Relaxed structures: SrPdAg4

One point defect at a time was put into SrPdAg4: Sr vacancy; Ag-on-Pd antisite; O interstitial. The perfect cell has 36 atoms. Its lattice was held, and the atoms relaxed.

A neutral Sr vacancy in SrPdAg4 (P-6m2), 36-atom cell, relaxed in r2SCAN:
{"group": "P-62m", "cell": {"a": 9.719, "c": 9.163}, "sites": [["Ag", "3f", 0, 0.296, 0], ["Ag", "3g", 0, 0.3396, 0.5], ["Ag", "6i", 0, 0.4976, 0.2371], ["Ag", "12l", 0.1655, 0.8296, 0.255], ["Pd", "3f", 0, 0.6786, 0], ["Pd", "3g", 0, 0.656, 0.5], ["Sr", "1b", 0, 0, 0.5], ["Sr", "2c", "1/3", "2/3", 0], ["Sr", "2d", "1/3", "2/3", 0.5]]}

A neutral Sr vacancy in SrPdAg4 (P-6m2), 36-atom cell, relaxed in PBEsol:
{"group": "P-62m", "cell": {"a": 9.615, "c": 9.058}, "sites": [["Ag", "3f", 0, 0.2996, 0], ["Ag", "3g", 0, 0.3398, 0.5], ["Ag", "6i", 0, 0.498, 0.2376], ["Ag", "12l", 0.1657, 0.83, 0.2547], ["Pd", "3f", 0, 0.6788, 0], ["Pd", "3g", 0, 0.6561, 0.5], ["Sr", "1b", 0, 0, 0.5], ["Sr", "2c", "1/3", "2/3", 0], ["Sr", "2d", "1/3", "2/3", 0.5]]}

A neutral Ag-on-Pd antisite in SrPdAg4 (P-6m2), 36-atom cell, relaxed in r2SCAN:
{"group": "P-62m", "cell": {"a": 9.719, "c": 9.163}, "sites": [["Ag", "1a", 0, 0, 0], ["Ag", "3f", 0, 0.6725, 0], ["Ag", "3g", 0, 0.6636, 0.5], ["Ag", "6i", 0, 0.8339, 0.2529], ["Ag", "12l", 0.1681, 0.6677, 0.2495], ["Pd", "1b", 0, 0, 0.5], ["Pd", "2c", "1/3", "2/3", 0], ["Pd", "2d", "1/3", "2/3", 0.5], ["Sr", "3f", 0, 0.3432, 0], ["Sr", "3g", 0, 0.3326, 0.5]]}

A neutral Ag-on-Pd antisite in SrPdAg4 (P-6m2), 36-atom cell, relaxed in PBEsol:
{"group": "P-62m", "cell": {"a": 9.615, "c": 9.058}, "sites": [["Ag", "1a", 0, 0, 0], ["Ag", "3f", 0, 0.6712, 0], ["Ag", "3g", 0, 0.6642, 0.5], ["Ag", "6i", 0, 0.8338, 0.2525], ["Ag", "12l", 0.1679, 0.6675, 0.2496], ["Pd", "1b", 0, 0, 0.5], ["Pd", "2c", "1/3", "2/3", 0], ["Pd", "2d", "1/3", "2/3", 0.5], ["Sr", "3f", 0, 0.3422, 0], ["Sr", "3g", 0, 0.3329, 0.5]]}

A neutral O interstitial in SrPdAg4 (P-6m2), 36-atom cell, relaxed in r2SCAN:
{"group": "Amm2", "cell": {"a": 9.163, "b": 16.834, "c": 9.719}, "sites": [["Ag", "2a", 0, 0, 0.8322], ["Ag", "2b", 0.5, 0, 0.8326], ["Ag", "4c", 0.249, 0, 0.9969], ["Ag", "4d", 0, 0.0834, 0.5854], ["Ag", "4d", 0, 0.0846, 0.0817], ["Ag", "4d", 0, 0.1679, 0.3316], ["Ag", "4d", 0, 0.2499, 0.5825], ["Ag", "4e", 0.5, 0.0835, 0.5856], ["Ag", "4e", 0.5, 0.0841, 0.0829], ["Ag", "4e", 0.5, 0.1672, 0.3315], ["Ag", "4e", 0.5, 0.2494, 0.0817], ["Ag", "8f", 0.2496, 0.1669, 0.5001], ["O", "2b", 0.5, 0, 0.298], ["Pd", "4c", 0.2495, 0, 0.6689], ["Pd", "8f", 0.2484, 0.1695, 0.1644], ["Sr", "4c", 0.2568, 0, 0.3326], ["Sr", "8f", 0.2559, 0.1668, 0.8333]]}

A neutral O interstitial in SrPdAg4 (P-6m2), 36-atom cell, relaxed in PBEsol:
{"group": "Amm2", "cell": {"a": 9.058, "b": 16.653, "c": 9.615}, "sites": [["Ag", "2a", 0, 0, 0.1657], ["Ag", "2b", 0.5, 0, 0.1656], ["Ag", "4c", 0.2508, 0, 0.3304], ["Ag", "4d", 0, 0.0832, 0.9178], ["Ag", "4d", 0, 0.0838, "5/12"], ["Ag", "4d", 0, 0.1667, 0.6649], ["Ag", "4d", 0, 0.2494, 0.4151], ["Ag", "4e", 0.5, 0.0834, 0.9186], ["Ag", "4e", 0.5, 0.0846, 0.4148], ["Ag", "4e", 0.5, 0.1679, 0.6649], ["Ag", "4e", 0.5, 0.2499, 0.9158], ["Ag", "8f", 0.2503, 0.167, 0.8334], ["O", "2a", 0, 0, 0.6346], ["Pd", "4c", 0.2506, 0, 0.0022], ["Pd", "8f", 0.2513, 0.1692, 0.4976], ["Sr", "4c", 0.2459, 0, 0.6659], ["Sr", "8f", 0.2441, 0.1667, 0.1664]]}
